Relaxed structures from a DFT study of the fcc Cu(001) / 15.6 O atoms per nm² / fcc Cu(001) junction

They can include metastable forms and reference structures, such as a clean host or a free molecule. Learned potentials proposed many of the starting structures, and made any amorphous part.

The stack (Cu125O9), relaxed in r2SCAN under constraints:
134
Lattice="7.5851 0 0 0 7.5851 0 0 0 39" pbc="T T F"
Cu 1.264 1.264 6.5
Cu 3.793 1.264 6.5
Cu 6.321 1.264 6.5
Cu 1.264 3.793 6.5
Cu 3.793 3.793 6.5
Cu 6.321 3.793 6.5
Cu 1.264 6.321 6.5
Cu 3.793 6.321 6.5
Cu 6.321 6.321 6.5
Cu 0 0 8.288
Cu 2.528 0 8.288
Cu 5.057 0 8.288
Cu 0 2.528 8.288
Cu 2.528 2.528 8.288
Cu 5.057 2.528 8.288
Cu 0 5.057 8.288
Cu 2.528 5.057 8.288
Cu 5.057 5.057 8.288
Cu 1.264 1.264 10.076
Cu 3.793 1.264 10.076
Cu 6.321 1.264 10.076
Cu 1.264 3.793 10.076
Cu 3.793 3.793 10.076
Cu 6.321 3.793 10.076
Cu 1.264 6.321 10.076
Cu 3.793 6.321 10.076
Cu 6.321 6.321 10.076
Cu 0.001 0.001 11.871
Cu 5.056 0.001 11.872
Cu 0 2.526 11.861
Cu 2.527 2.529 11.861
Cu 5.058 2.531 11.86
Cu 0 5.055 11.879
Cu 2.528 5.058 11.873
Cu 5.059 5.058 11.877
Cu 2.528 7.582 11.872
Cu 3.79 1.283 13.643
Cu 1.267 1.272 13.658
Cu 6.318 1.279 13.656
Cu 1.266 3.769 13.653
Cu 3.793 3.782 13.656
Cu 6.323 3.773 13.659
Cu 1.262 6.319 13.666
Cu 3.795 6.326 13.666
Cu 6.323 6.331 13.659
Cu 2.528 0.029 15.425
Cu 7.58 0.025 15.444
Cu 5.057 0.062 15.435
Cu 0.003 5.028 15.424
Cu 2.527 5.022 15.423
Cu 5.065 5.047 15.419
Cu 0.001 2.488 15.485
Cu 2.541 2.515 15.507
Cu 5.042 2.531 15.497
Cu 1.264 6.204 17.14
Cu 6.323 6.296 17.135
Cu 3.803 6.405 17.085
Cu 6.366 3.848 17.196
Cu 1.255 1.266 17.317
Cu 3.767 1.304 17.32
Cu 1.262 3.729 17.267
Cu 3.767 3.812 17.3
Cu 6.316 1.265 17.375
O 3.815 5.306 18.64
O 1.454 7.424 18.579
O 6.326 7.328 18.715
O 5.903 2.86 18.759
O 3.92 0.897 19.249
Cu 7.576 3.032 19.46
Cu 2.452 4.444 19.522
Cu 0.18 6.621 19.698
Cu 2.756 2.107 19.97
Cu 4.974 5.652 20.033
Cu 2.869 7.202 20.111
Cu 5.531 0.839 20.249
Cu 5.021 3.25 20.486
O 1.428 3.247 20.583
O 1.603 5.995 20.789
O 6.585 5.77 20.895
O 7.242 0.96 21.167
Cu 1.303 1.975 22.235
Cu 3.86 1.987 22.296
Cu 3.945 4.534 22.286
Cu 6.423 4.51 22.322
Cu 1.399 4.562 22.271
Cu 4.004 7.083 22.307
Cu 6.314 2.104 22.373
Cu 1.514 7.115 22.388
Cu 6.483 7.113 22.388
Cu 0.153 0.768 24.148
Cu 2.659 0.775 24.11
Cu 5.181 0.754 24.143
Cu 0.124 3.298 24.095
Cu 2.617 3.28 24.055
Cu 5.155 3.3 24.11
Cu 0.165 5.804 24.117
Cu 2.699 5.785 24.101
Cu 5.207 5.83 24.115
Cu 1.394 2.033 25.913
Cu 3.913 2.032 25.898
Cu 6.45 2.031 25.903
Cu 1.402 4.545 25.904
Cu 3.924 4.546 25.899
Cu 6.454 4.552 25.902
Cu 1.412 7.073 25.903
Cu 3.924 7.079 25.912
Cu 6.467 7.08 25.905
Cu 0.134 0.759 27.696
Cu 2.662 0.759 27.696
Cu 5.191 0.759 27.696
Cu 0.134 3.288 27.696
Cu 2.662 3.288 27.696
Cu 5.191 3.288 27.696
Cu 0.134 5.816 27.696
Cu 2.662 5.816 27.696
Cu 5.191 5.816 27.696
Cu 1.398 2.024 29.484
Cu 3.926 2.024 29.484
Cu 6.455 2.024 29.484
Cu 1.398 4.552 29.484
Cu 3.926 4.552 29.484
Cu 6.455 4.552 29.484
Cu 1.398 7.08 29.484
Cu 3.926 7.08 29.484
Cu 6.455 7.08 29.484
Cu 0.134 0.759 31.272
Cu 2.662 0.759 31.272
Cu 5.191 0.759 31.272
Cu 0.134 3.288 31.272
Cu 2.662 3.288 31.272
Cu 5.191 3.288 31.272
Cu 0.134 5.816 31.272
Cu 2.662 5.816 31.272
Cu 5.191 5.816 31.272

The stack (Cu125O9), relaxed in r2SCAN under constraints:
134
Lattice="7.5851 0 0 0 7.5851 0 0 0 39" pbc="T T F"
Cu 1.264 1.264 6.5
Cu 3.793 1.264 6.5
Cu 6.321 1.264 6.5
Cu 1.264 3.793 6.5
Cu 3.793 3.793 6.5
Cu 6.321 3.793 6.5
Cu 1.264 6.321 6.5
Cu 3.793 6.321 6.5
Cu 6.321 6.321 6.5
Cu 0 0 8.288
Cu 2.528 0 8.288
Cu 5.057 0 8.288
Cu 0 2.528 8.288
Cu 2.528 2.528 8.288
Cu 5.057 2.528 8.288
Cu 0 5.057 8.288
Cu 2.528 5.057 8.288
Cu 5.057 5.057 8.288
Cu 1.264 1.264 10.076
Cu 3.793 1.264 10.076
Cu 6.321 1.264 10.076
Cu 1.264 3.793 10.076
Cu 3.793 3.793 10.076
Cu 6.321 3.793 10.076
Cu 1.264 6.321 10.076
Cu 3.793 6.321 10.076
Cu 6.321 6.321 10.076
Cu 0 0 11.871
Cu 5.057 0.001 11.872
Cu 0.001 2.526 11.862
Cu 2.527 2.528 11.866
Cu 5.057 2.53 11.861
Cu 2.527 5.057 11.873
Cu 5.059 5.059 11.871
Cu 7.584 5.056 11.875
Cu 2.529 7.584 11.875
Cu 3.796 1.283 13.649
Cu 1.264 1.27 13.66
Cu 6.32 1.279 13.656
Cu 1.26 3.774 13.651
Cu 3.795 3.786 13.653
Cu 6.32 3.779 13.65
Cu 1.256 6.316 13.662
Cu 3.799 6.32 13.658
Cu 6.322 6.326 13.662
Cu 2.543 0.007 15.406
Cu 5.063 0.05 15.441
Cu 7.573 0.025 15.439
Cu 2.522 5.025 15.42
Cu 5.063 5.049 15.429
Cu 7.578 5.015 15.439
Cu 2.531 2.533 15.48
Cu 5.061 2.545 15.486
Cu 7.578 2.504 15.489
Cu 1.264 6.224 17.123
Cu 6.318 6.297 17.134
Cu 3.787 6.383 17.139
Cu 1.277 1.23 17.239
Cu 3.803 1.299 17.212
Cu 1.243 3.744 17.269
Cu 3.79 3.837 17.29
Cu 6.317 3.834 17.257
Cu 6.33 1.312 17.425
O 1.418 7.431 18.566
O 3.773 5.268 18.677
O 6.273 7.334 18.708
O 6.2 2.867 18.867
O 3.825 1.044 19.157
Cu 2.623 2.425 19.224
O 1.369 3.773 19.201
Cu 0.153 6.724 19.73
Cu 4.99 5.82 19.954
Cu 0.238 2.638 20.141
Cu 2.823 7.405 20.112
Cu 5.369 1.012 20.186
Cu 2.824 4.576 20.349
Cu 5.13 3.454 20.4
O 1.588 6.229 20.893
O 7.072 1.147 20.992
O 6.533 6.016 20.952
Cu 4.03 2.312 22.257
Cu 1.58 2.453 22.276
Cu 6.646 4.744 22.348
Cu 4.142 4.816 22.341
Cu 4.101 7.403 22.291
Cu 6.551 2.368 22.398
Cu 1.572 4.908 22.41
Cu 6.605 7.379 22.422
Cu 1.618 7.508 22.4
Cu 2.828 1.115 24.117
Cu 5.333 1.061 24.144
Cu 0.305 3.611 24.149
Cu 2.832 3.62 24.114
Cu 5.36 3.584 24.146
Cu 5.361 6.123 24.138
Cu 2.872 6.155 24.14
Cu 0.311 1.092 24.155
Cu 0.311 6.146 24.166
Cu 4.089 2.347 25.927
Cu 6.625 2.339 25.939
Cu 1.57 2.356 25.94
Cu 1.578 4.879 25.927
Cu 4.104 4.868 25.927
Cu 6.627 4.873 25.943
Cu 1.579 7.411 25.932
Cu 4.096 7.407 25.943
Cu 6.625 7.402 25.932
Cu 0.306 1.083 27.726
Cu 2.835 1.083 27.726
Cu 5.363 1.083 27.726
Cu 0.306 3.612 27.726
Cu 2.835 3.612 27.726
Cu 5.363 3.612 27.726
Cu 0.306 6.14 27.726
Cu 2.835 6.14 27.726
Cu 5.363 6.14 27.726
Cu 1.571 2.347 29.514
Cu 4.099 2.347 29.514
Cu 6.627 2.347 29.514
Cu 1.571 4.876 29.514
Cu 4.099 4.876 29.514
Cu 6.627 4.876 29.514
Cu 1.571 7.404 29.514
Cu 4.099 7.404 29.514
Cu 6.627 7.404 29.514
Cu 0.306 1.083 31.302
Cu 2.835 1.083 31.302
Cu 5.363 1.083 31.302
Cu 0.306 3.612 31.302
Cu 2.835 3.612 31.302
Cu 5.363 3.612 31.302
Cu 0.306 6.14 31.302
Cu 2.835 6.14 31.302
Cu 5.363 6.14 31.302

The stack (Cu125O9), relaxed in r2SCAN under constraints:
134
Lattice="7.5851 0 0 0 7.5851 0 0 0 39" pbc="T T F"
Cu 1.264 1.264 6.5
Cu 3.793 1.264 6.5
Cu 6.321 1.264 6.5
Cu 1.264 3.793 6.5
Cu 3.793 3.793 6.5
Cu 6.321 3.793 6.5
Cu 1.264 6.321 6.5
Cu 3.793 6.321 6.5
Cu 6.321 6.321 6.5
Cu 0 0 8.288
Cu 2.528 0 8.288
Cu 5.057 0 8.288
Cu 0 2.528 8.288
Cu 2.528 2.528 8.288
Cu 5.057 2.528 8.288
Cu 0 5.057 8.288
Cu 2.528 5.057 8.288
Cu 5.057 5.057 8.288
Cu 1.264 1.264 10.076
Cu 3.793 1.264 10.076
Cu 6.321 1.264 10.076
Cu 1.264 3.793 10.076
Cu 3.793 3.793 10.076
Cu 6.321 3.793 10.076
Cu 1.264 6.321 10.076
Cu 3.793 6.321 10.076
Cu 6.321 6.321 10.076
Cu 0.001 0.001 11.866
Cu 2.527 0 11.872
Cu 5.056 0.003 11.867
Cu 2.526 2.53 11.863
Cu 5.056 2.532 11.859
Cu 7.583 2.529 11.857
Cu 2.527 5.06 11.873
Cu 5.059 5.058 11.871
Cu 7.584 5.057 11.871
Cu 1.256 1.274 13.648
Cu 3.794 1.281 13.648
Cu 6.316 1.278 13.645
Cu 1.258 3.776 13.648
Cu 3.793 3.785 13.647
Cu 6.318 3.775 13.656
Cu 1.259 6.327 13.663
Cu 3.802 6.332 13.655
Cu 6.321 6.335 13.651
Cu 2.529 0.029 15.407
Cu 7.566 0.027 15.445
Cu 5.081 0.051 15.446
Cu 2.534 5.041 15.396
Cu 7.576 5.043 15.391
Cu 5.072 5.055 15.414
Cu 2.515 2.529 15.473
Cu 5.043 2.528 15.487
Cu 7.563 2.494 15.48
Cu 1.332 6.295 17.11
Cu 3.817 6.407 17.091
Cu 3.737 1.312 17.237
Cu 6.29 3.786 17.21
Cu 6.305 6.326 17.198
Cu 1.235 1.281 17.289
Cu 1.306 3.708 17.258
Cu 3.766 3.803 17.254
Cu 6.278 1.246 17.443
O 0.098 4.993 18.01
O 3.843 5.246 18.616
O 1.369 7.523 18.631
O 5.943 2.726 18.825
O 6.277 7.388 18.865
O 3.845 0.866 19.095
Cu 2.608 4.394 19.695
Cu 0.153 6.656 19.744
Cu 7.474 2.876 19.799
Cu 2.706 2.041 19.902
Cu 4.998 5.626 20.02
Cu 2.868 7.16 20.02
Cu 5.312 0.712 20.401
Cu 5.013 3.183 20.461
O 1.468 3.189 20.675
O 1.604 5.974 20.75
O 6.602 5.764 20.92
Cu 6.477 1.982 22.209
Cu 3.988 4.497 22.24
Cu 4.03 7.039 22.235
Cu 3.97 1.931 22.251
Cu 1.424 1.983 22.276
Cu 6.483 4.415 22.255
Cu 1.455 4.572 22.275
Cu 1.514 7.138 22.315
Cu 6.514 7.136 22.289
Cu 5.254 0.721 24.047
Cu 0.199 0.752 24.041
Cu 0.182 3.273 24.041
Cu 2.714 3.269 24.032
Cu 5.24 3.25 24.033
Cu 0.195 5.793 24.049
Cu 2.748 5.783 24.043
Cu 5.25 5.78 24.049
Cu 2.722 0.746 24.058
Cu 1.452 2.009 25.846
Cu 3.985 2.001 25.825
Cu 6.513 2 25.834
Cu 1.459 4.531 25.832
Cu 3.986 4.522 25.842
Cu 6.511 4.526 25.831
Cu 1.459 7.058 25.837
Cu 3.986 7.057 25.836
Cu 6.523 7.057 25.832
Cu 0.193 0.738 27.624
Cu 2.721 0.738 27.624
Cu 5.25 0.738 27.624
Cu 0.193 3.266 27.624
Cu 2.721 3.266 27.624
Cu 5.25 3.266 27.624
Cu 0.193 5.795 27.624
Cu 2.721 5.795 27.624
Cu 5.25 5.795 27.624
Cu 1.457 2.002 29.412
Cu 3.985 2.002 29.412
Cu 6.514 2.002 29.412
Cu 1.457 4.53 29.412
Cu 3.985 4.53 29.412
Cu 6.514 4.53 29.412
Cu 1.457 7.059 29.412
Cu 3.985 7.059 29.412
Cu 6.514 7.059 29.412
Cu 0.193 0.738 31.2
Cu 2.721 0.738 31.2
Cu 5.25 0.738 31.2
Cu 0.193 3.266 31.2
Cu 2.721 3.266 31.2
Cu 5.25 3.266 31.2
Cu 0.193 5.795 31.2
Cu 2.721 5.795 31.2
Cu 5.25 5.795 31.2

The stack (Cu124O9), relaxed in r2SCAN under constraints:
133
Lattice="7.5851 0 0 0 7.5851 0 0 0 39" pbc="T T F"
Cu 1.264 1.264 6.5
Cu 3.793 1.264 6.5
Cu 6.321 1.264 6.5
Cu 1.264 3.793 6.5
Cu 3.793 3.793 6.5
Cu 6.321 3.793 6.5
Cu 1.264 6.321 6.5
Cu 3.793 6.321 6.5
Cu 6.321 6.321 6.5
Cu 0 0 8.288
Cu 2.528 0 8.288
Cu 5.057 0 8.288
Cu 0 2.528 8.288
Cu 2.528 2.528 8.288
Cu 5.057 2.528 8.288
Cu 0 5.057 8.288
Cu 2.528 5.057 8.288
Cu 5.057 5.057 8.288
Cu 1.264 1.264 10.076
Cu 3.793 1.264 10.076
Cu 6.321 1.264 10.076
Cu 1.264 3.793 10.076
Cu 3.793 3.793 10.076
Cu 6.321 3.793 10.076
Cu 1.264 6.321 10.076
Cu 3.793 6.321 10.076
Cu 6.321 6.321 10.076
Cu 0 0.002 11.873
Cu 5.056 0 11.868
Cu 0 2.525 11.865
Cu 2.528 2.528 11.86
Cu 5.058 2.529 11.861
Cu 0 5.057 11.881
Cu 2.528 5.058 11.873
Cu 5.059 5.057 11.877
Cu 2.528 7.584 11.868
Cu 3.791 1.277 13.644
Cu 1.271 3.772 13.648
Cu 1.273 1.271 13.66
Cu 6.311 1.272 13.662
Cu 3.793 3.778 13.654
Cu 6.321 3.772 13.657
Cu 1.267 6.33 13.663
Cu 3.793 6.329 13.661
Cu 6.318 6.333 13.659
Cu 7.575 0.033 15.434
Cu 0.012 5.033 15.405
Cu 2.53 5.038 15.416
Cu 5.056 5.043 15.409
Cu 2.545 0.036 15.45
Cu 5.034 0.048 15.463
Cu 0.005 2.496 15.468
Cu 2.549 2.514 15.504
Cu 5.039 2.51 15.498
Cu 1.264 6.24 17.117
Cu 6.318 6.267 17.102
Cu 3.778 3.807 17.244
Cu 6.376 3.843 17.166
Cu 3.793 6.379 17.161
Cu 1.244 1.314 17.294
Cu 1.274 3.765 17.257
Cu 6.306 1.229 17.365
Cu 3.755 1.309 17.42
O 1.493 7.486 18.535
O 6.07 2.775 18.685
O 3.754 5.17 18.667
O 6.319 7.257 18.686
O 3.892 1.218 19.37
Cu 0.129 2.935 19.438
Cu 2.63 4.097 19.639
Cu 0.238 6.551 19.601
Cu 5.011 5.412 19.992
Cu 2.833 7.457 20.084
Cu 5.459 0.577 20.242
Cu 4.846 2.925 20.246
O 1.504 3.045 20.623
O 1.729 6.001 20.624
O 6.686 5.531 20.741
O 7.239 0.707 21.109
Cu 1.303 1.716 22.07
Cu 3.821 1.676 22.146
Cu 3.929 4.235 22.129
Cu 6.391 4.264 22.143
Cu 1.382 4.367 22.108
Cu 6.272 1.88 22.237
Cu 3.994 6.791 22.17
Cu 6.469 6.84 22.27
Cu 1.491 6.868 22.31
Cu 2.598 3.014 23.91
Cu 0.103 3.053 23.942
Cu 0.138 0.53 24.015
Cu 2.65 0.522 23.996
Cu 5.167 0.49 24.007
Cu 5.124 3.043 23.97
Cu 0.149 5.544 23.989
Cu 2.687 5.513 23.972
Cu 5.189 5.555 23.974
Cu 1.375 1.781 25.775
Cu 3.899 1.773 25.766
Cu 6.432 1.778 25.762
Cu 1.385 4.284 25.765
Cu 3.906 4.284 25.768
Cu 6.435 4.293 25.766
Cu 1.395 6.816 25.767
Cu 3.911 6.815 25.775
Cu 6.45 6.821 25.765
Cu 0.117 0.501 27.559
Cu 2.645 0.501 27.559
Cu 5.174 0.501 27.559
Cu 0.117 3.03 27.559
Cu 2.645 3.03 27.559
Cu 5.174 3.03 27.559
Cu 0.117 5.558 27.559
Cu 2.645 5.558 27.559
Cu 5.174 5.558 27.559
Cu 1.381 1.765 29.347
Cu 3.91 1.765 29.347
Cu 6.438 1.765 29.347
Cu 1.381 4.294 29.347
Cu 3.91 4.294 29.347
Cu 6.438 4.294 29.347
Cu 1.381 6.822 29.347
Cu 3.91 6.822 29.347
Cu 6.438 6.822 29.347
Cu 0.117 0.501 31.135
Cu 2.645 0.501 31.135
Cu 5.174 0.501 31.135
Cu 0.117 3.03 31.135
Cu 2.645 3.03 31.135
Cu 5.174 3.03 31.135
Cu 0.117 5.558 31.135
Cu 2.645 5.558 31.135
Cu 5.174 5.558 31.135

The stack (Cu126O9), relaxed in r2SCAN under constraints:
135
Lattice="7.5851 0 0 0 7.5851 0 0 0 39" pbc="T T F"
Cu 1.264 1.264 6.5
Cu 3.793 1.264 6.5
Cu 6.321 1.264 6.5
Cu 1.264 3.793 6.5
Cu 3.793 3.793 6.5
Cu 6.321 3.793 6.5
Cu 1.264 6.321 6.5
Cu 3.793 6.321 6.5
Cu 6.321 6.321 6.5
Cu 0 0 8.288
Cu 2.528 0 8.288
Cu 5.057 0 8.288
Cu 0 2.528 8.288
Cu 2.528 2.528 8.288
Cu 5.057 2.528 8.288
Cu 0 5.057 8.288
Cu 2.528 5.057 8.288
Cu 5.057 5.057 8.288
Cu 1.264 1.264 10.076
Cu 3.793 1.264 10.076
Cu 6.321 1.264 10.076
Cu 1.264 3.793 10.076
Cu 3.793 3.793 10.076
Cu 6.321 3.793 10.076
Cu 1.264 6.321 10.076
Cu 3.793 6.321 10.076
Cu 6.321 6.321 10.076
Cu 0.005 0.001 11.864
Cu 5.056 0.002 11.863
Cu 0.002 2.531 11.862
Cu 2.525 2.531 11.868
Cu 5.058 2.532 11.862
Cu 0.004 5.057 11.868
Cu 2.527 5.057 11.874
Cu 5.06 5.058 11.868
Cu 2.531 7.583 11.873
Cu 3.8 1.277 13.646
Cu 6.321 1.276 13.641
Cu 3.801 3.789 13.645
Cu 6.327 6.333 13.643
Cu 1.259 1.266 13.65
Cu 1.254 3.785 13.665
Cu 6.326 3.792 13.654
Cu 1.259 6.318 13.664
Cu 3.81 6.318 13.657
Cu 5.084 0.044 15.433
Cu 2.523 2.523 15.44
Cu 2.542 5.026 15.417
Cu 5.089 5.056 15.433
Cu 7.572 5.066 15.449
Cu 2.538 7.583 15.381
Cu 7.572 0.025 15.455
Cu 5.059 2.547 15.464
Cu 7.562 2.507 15.465
Cu 3.88 6.305 17.11
Cu 3.792 1.293 17.2
Cu 1.24 3.754 17.203
Cu 3.799 3.788 17.24
Cu 1.236 6.237 17.194
Cu 1.209 1.268 17.268
Cu 6.352 3.888 17.264
Cu 6.37 6.323 17.265
Cu 6.307 1.359 17.353
O 2.502 7.499 18.01
O 5.808 7.53 18.693
O 6.162 2.783 18.819
O 3.859 5.161 18.796
O 3.58 2.356 18.93
Cu 0.224 5.035 19.066
Cu 0.387 2.515 19.322
Cu 2.374 3.828 19.413
Cu 7.439 7.552 19.559
Cu 2.607 6.307 19.707
Cu 5.308 5.068 19.927
Cu 2.508 1.265 19.966
Cu 4.942 2.448 20.317
Cu 4.897 7.541 20.408
O 1.372 7.483 20.63
O 6.937 5.138 20.802
O 0.115 2.398 21.31
O 2.487 4.889 21.261
Cu 6.296 1.212 22.128
Cu 6.298 3.716 22.127
Cu 3.825 1.206 22.225
Cu 3.828 3.694 22.197
Cu 3.801 6.248 22.195
Cu 6.272 6.327 22.197
Cu 1.318 1.156 22.309
Cu 1.28 3.674 22.323
Cu 1.197 6.218 22.283
Cu 2.562 2.438 24.043
Cu 5.094 2.486 23.977
Cu 5.062 4.979 23.994
Cu 7.565 4.978 24.046
Cu 2.539 7.492 24.022
Cu 5.068 7.512 23.968
Cu 7.57 7.507 24.022
Cu 0.009 2.45 24.078
Cu 2.526 4.973 24.073
Cu 1.278 1.178 25.816
Cu 3.82 1.185 25.795
Cu 6.318 1.186 25.8
Cu 1.275 3.711 25.823
Cu 3.81 3.713 25.813
Cu 6.322 3.72 25.815
Cu 1.264 6.248 25.818
Cu 3.808 6.248 25.801
Cu 6.315 6.249 25.811
Cu 0.01 2.452 27.599
Cu 2.538 2.452 27.599
Cu 5.067 2.452 27.599
Cu 0.01 4.981 27.599
Cu 2.538 4.981 27.599
Cu 5.067 4.981 27.599
Cu 0.01 7.509 27.599
Cu 2.538 7.509 27.599
Cu 5.067 7.509 27.599
Cu 1.274 1.188 29.387
Cu 3.802 1.188 29.387
Cu 6.331 1.188 29.387
Cu 1.274 3.717 29.387
Cu 3.802 3.717 29.387
Cu 6.331 3.717 29.387
Cu 1.274 6.245 29.387
Cu 3.802 6.245 29.387
Cu 6.331 6.245 29.387
Cu 0.01 2.452 31.175
Cu 2.538 2.452 31.175
Cu 5.067 2.452 31.175
Cu 0.01 4.981 31.175
Cu 2.538 4.981 31.175
Cu 5.067 4.981 31.175
Cu 0.01 7.509 31.175
Cu 2.538 7.509 31.175
Cu 5.067 7.509 31.175

The stack (Cu125O9), relaxed in r2SCAN under constraints:
134
Lattice="7.5851 0 0 0 7.5851 0 0 0 39" pbc="T T F"
Cu 1.264 1.264 6.5
Cu 3.793 1.264 6.5
Cu 6.321 1.264 6.5
Cu 1.264 3.793 6.5
Cu 3.793 3.793 6.5
Cu 6.321 3.793 6.5
Cu 1.264 6.321 6.5
Cu 3.793 6.321 6.5
Cu 6.321 6.321 6.5
Cu 0 0 8.288
Cu 2.528 0 8.288
Cu 5.057 0 8.288
Cu 0 2.528 8.288
Cu 2.528 2.528 8.288
Cu 5.057 2.528 8.288
Cu 0 5.057 8.288
Cu 2.528 5.057 8.288
Cu 5.057 5.057 8.288
Cu 1.264 1.264 10.076
Cu 3.793 1.264 10.076
Cu 6.321 1.264 10.076
Cu 1.264 3.793 10.076
Cu 3.793 3.793 10.076
Cu 6.321 3.793 10.076
Cu 1.264 6.321 10.076
Cu 3.793 6.321 10.076
Cu 6.321 6.321 10.076
Cu 0.001 0.001 11.863
Cu 2.526 0 11.863
Cu 0.002 2.526 11.874
Cu 2.525 2.527 11.869
Cu 5.056 2.527 11.87
Cu 2.527 5.056 11.869
Cu 5.055 5.058 11.876
Cu 7.584 5.057 11.866
Cu 5.055 7.584 11.872
Cu 1.271 1.259 13.668
Cu 3.782 1.26 13.654
Cu 6.321 1.265 13.654
Cu 1.259 3.786 13.656
Cu 3.786 3.778 13.659
Cu 6.326 3.786 13.655
Cu 1.262 6.326 13.656
Cu 3.779 6.334 13.657
Cu 6.327 6.331 13.656
Cu 0.001 0.003 15.435
Cu 5.043 2.507 15.437
Cu 0.012 5.071 15.446
Cu 2.51 5.055 15.408
Cu 5.052 5.077 15.371
Cu 5.048 0.01 15.459
Cu 0.01 2.513 15.458
Cu 2.52 2.518 15.477
Cu 2.524 7.573 15.486
Cu 6.325 3.756 17.143
Cu 6.304 1.314 17.244
Cu 3.828 3.765 17.181
Cu 6.29 6.316 17.248
Cu 1.286 1.276 17.288
Cu 3.829 1.267 17.274
Cu 1.18 3.737 17.257
Cu 3.832 6.37 17.258
Cu 1.229 6.34 17.435
O 2.513 5.051 17.975
O 5.254 4.926 18.209
O 7.549 7.566 18.155
O 2.71 1.466 18.866
O 5.53 1.785 19.03
O 0.834 3.515 19.293
Cu 3.168 7.416 19.587
Cu 6.023 0.209 19.88
Cu 2.31 4.541 19.962
Cu 7.391 4.859 20.013
Cu 4.935 4.575 20.118
Cu 1.214 1.922 20.226
Cu 3.923 2.33 20.309
Cu 6.414 2.597 20.54
O 3.494 5.875 20.539
O 6.395 6.212 20.743
O 1.329 0.265 21.177
Cu 5.159 1.129 22.242
Cu 2.654 3.524 22.215
Cu 0.178 6.226 22.213
Cu 2.719 1.069 22.278
Cu 0.04 1.195 22.299
Cu 5.137 3.589 22.336
Cu 0.144 3.679 22.288
Cu 2.63 6.066 22.283
Cu 5.133 6.164 22.268
Cu 1.383 4.891 24.044
Cu 6.44 4.924 24.039
Cu 6.432 7.432 24.047
Cu 3.888 2.325 24.071
Cu 1.386 2.364 24.077
Cu 6.444 2.377 24.072
Cu 3.907 4.874 24.062
Cu 1.38 7.4 24.087
Cu 3.917 7.39 24.054
Cu 0.115 1.096 25.849
Cu 5.173 3.624 25.836
Cu 2.641 1.081 25.856
Cu 5.172 1.093 25.852
Cu 0.116 3.636 25.852
Cu 2.644 3.622 25.854
Cu 2.647 6.142 25.86
Cu 0.109 6.152 25.854
Cu 5.176 6.151 25.855
Cu 1.378 2.357 27.643
Cu 3.907 2.357 27.643
Cu 6.435 2.357 27.643
Cu 1.378 4.886 27.643
Cu 3.907 4.886 27.643
Cu 6.435 4.886 27.643
Cu 1.378 7.414 27.643
Cu 3.907 7.414 27.643
Cu 6.435 7.414 27.643
Cu 0.114 1.093 29.431
Cu 2.642 1.093 29.431
Cu 5.171 1.093 29.431
Cu 0.114 3.621 29.431
Cu 2.642 3.621 29.431
Cu 5.171 3.621 29.431
Cu 0.114 6.15 29.431
Cu 2.642 6.15 29.431
Cu 5.171 6.15 29.431
Cu 1.378 2.357 31.219
Cu 3.907 2.357 31.219
Cu 6.435 2.357 31.219
Cu 1.378 4.886 31.219
Cu 3.907 4.886 31.219
Cu 6.435 4.886 31.219
Cu 1.378 7.414 31.219
Cu 3.907 7.414 31.219
Cu 6.435 7.414 31.219
